Relaxed surfaces of CdMg2Hg2Se5 (I-4m2)

Miller indices refer to the conventional cell with roughly a = 4.3 Å, c = 30.2 Å. A slab's termination, or an adsorbate's site, needn't be the most stable one. Unless it was free, the lattice is the bulk crystal's, which may come from another functional.

A (001) slab (2 Cd, 4 Hg, 4 Mg and 10 Se atoms), relaxed in r2SCAN+rVV10 with the first 10 atoms held:
20
Lattice="6.069 0 0 0 6.069 0 0 0 29.3888" pbc="T T F"
Se 4.552 1.517 11.893
Se 1.517 4.552 11.893
Mg 0 0 13.298
Mg 3.034 3.034 13.298
Se 1.517 1.517 14.71
Se 4.552 4.552 14.71
Cd 3.034 0 16.258
Cd 0 3.034 16.258
Se 4.552 1.517 17.806
Se 1.517 4.552 17.806
Hg 0 0 8.506
Se 1.728 1.728 8.671
Se 4.341 4.341 8.671
Hg 3.034 0 10.295
Hg 0 3.034 10.295
Mg 0 0 19.239
Mg 3.034 3.034 19.239
Se 1.725 1.309 20.705
Se 4.344 4.76 20.705
Hg 0 3.034 20.885

A (1 1 10) slab (5 Cd, 10 Hg, 10 Mg and 25 Se atoms), relaxed in r2SCAN+rVV10:
50
Lattice="6.069 0 0 0 21.3417 0 0 0 23.1117" pbc="T T F"
Se 1.611 4.207 6.975
Se 1.506 8.517 7.008
Se 1.521 17.011 7.119
Se 1.423 0.024 7.221
Se 1.408 12.888 7.191
Mg 2.724 2.086 7.766
Hg 2.779 6.398 7.787
Hg 2.652 10.711 7.793
Mg 2.743 14.928 7.772
Cd 2.676 19.204 7.809
Hg 0.196 4.202 9.162
Hg 0.24 8.557 9.306
Se 4.67 2.044 9.355
Mg 0.079 12.777 9.367
Se 4.653 14.873 9.412
Cd 0.141 17.035 9.351
Mg 0.076 21.284 9.381
Se 4.732 6.373 9.48
Se 4.655 10.683 9.481
Se 4.656 19.188 9.501
Hg 3.105 2.091 11.523
Mg 3.142 10.618 11.542
Se 1.579 12.686 11.495
Se 1.601 21.191 11.488
Se 1.512 4.199 11.556
Hg 3.105 6.307 11.588
Se 1.601 8.549 11.623
Cd 3.097 14.87 11.556
Se 1.579 17.053 11.617
Mg 3.142 19.121 11.57
Se 4.732 2.025 13.632
Se 4.656 10.552 13.611
Se 4.655 19.056 13.631
Mg 0.076 8.455 13.731
Se 4.653 14.867 13.7
Mg 0.079 16.963 13.744
Se 4.67 6.354 13.757
Cd 0.141 12.704 13.761
Hg 0.24 21.182 13.806
Hg 0.196 4.196 13.95
Hg 2.779 2 15.325
Mg 2.724 6.312 15.346
Cd 2.676 10.536 15.303
Mg 2.743 14.812 15.339
Hg 2.652 19.028 15.319
Se 1.423 8.374 15.891
Se 1.408 16.851 15.92
Se 1.521 12.729 15.993
Se 1.611 4.191 16.137
Se 1.506 21.222 16.104

A (001) slab (1 Cd, 2 Hg, 2 Mg and 5 Se atoms), relaxed in r2SCAN+rVV10 with the first 4 atoms held:
10
Lattice="4.2914 0 0 0 4.2914 0 0 0 27.8251" pbc="T T F"
Mg 0 0 11.734
Se 0 2.146 13.147
Cd 2.146 2.146 14.694
Se 2.146 0 16.242
Se 0 2.146 7.24
Hg 2.146 2.146 8.685
Se 2.146 0 10.359
Mg 0 0 17.628
Se 0 2.146 19.086
Hg 2.146 2.146 20.723

A (100) slab (5 Cd, 10 Hg, 10 Mg and 25 Se atoms), relaxed in r2SCAN+rVV10:
50
Lattice="4.2914 0 0 0 30.0176 0 0 0 22.9628" pbc="T T F"
Se 2.146 7.562 6.938
Se 2.146 19.34 6.891
Se 2.146 13.527 7.004
Se 2.146 1.589 7.107
Se 2.146 25.623 7.084
Mg 0 12.394 7.615
Mg 0 18.246 7.595
Hg 0 6.324 7.712
Cd 0 0.331 7.75
Hg 0 24.361 7.777
Hg 2.146 20.686 9.142
Hg 2.146 8.947 9.169
Mg 2.146 2.906 9.285
Se 0 10.549 9.341
Cd 2.146 14.884 9.256
Se 0 22.285 9.344
Mg 2.146 26.894 9.3
Se 0 4.329 9.371
Se 0 16.443 9.36
Se 0 28.327 9.376
Se 2.146 1.503 11.481
Hg 0 5.981 11.481
Se 2.146 7.545 11.481
Mg 0 11.955 11.481
Se 2.146 13.393 11.481
Mg 0 17.877 11.481
Se 2.146 19.297 11.481
Hg 0 23.865 11.481
Se 2.146 25.487 11.481
Cd 0 29.93 11.481
Se 0 4.329 13.592
Se 0 10.549 13.621
Se 0 16.443 13.603
Se 0 22.285 13.619
Se 0 28.327 13.587
Mg 2.146 2.906 13.678
Cd 2.146 14.884 13.707
Mg 2.146 26.894 13.663
Hg 2.146 8.947 13.794
Hg 2.146 20.686 13.821
Cd 0 0.331 15.213
Hg 0 24.361 15.186
Hg 0 6.324 15.251
Mg 0 12.394 15.348
Mg 0 18.246 15.368
Se 2.146 1.589 15.856
Se 2.146 25.623 15.879
Se 2.146 7.562 16.025
Se 2.146 13.527 15.958
Se 2.146 19.34 16.071

A (101) slab (3 Cd, 6 Hg, 6 Mg and 15 Se atoms), relaxed in r2SCAN+rVV10 with the first 10 atoms held:
30
Lattice="4.2914 0 0 -2.1457 15.1614 0 0 0 26.4591" pbc="T T F"
Hg 2.146 8.066 11.438
Se 0 9.626 11.661
Cd 2.146 13.947 12.279
Se 2.146 0.317 12.498
Hg 0 4.666 13.12
Se 2.146 6.214 13.341
Mg 0 10.713 13.984
Se 2.146 12.111 14.184
Mg 2.146 1.412 14.822
Se 0 2.803 15.021
Se 0 10.447 7.292
Hg 2.146 9.157 7.77
Se 2.146 1.023 8.06
Cd 2.146 14.858 8.523
Se 2.146 6.81 8.938
Hg 0 5.423 9.466
Mg 0 11.322 9.729
Se 2.146 12.689 9.933
Mg 2.146 1.89 10.459
Se 0 3.271 10.776
Se 0 8.897 15.766
Hg 2.146 7.249 15.95
Cd 2.146 13.254 16.648
Se 0 14.806 16.666
Hg 0 4.08 17.558
Mg 0 10.429 17.781
Se 2.146 5.592 17.858
Mg 2.146 1.268 18.627
Se 2.146 11.476 18.558
Se 0 2.205 19.453
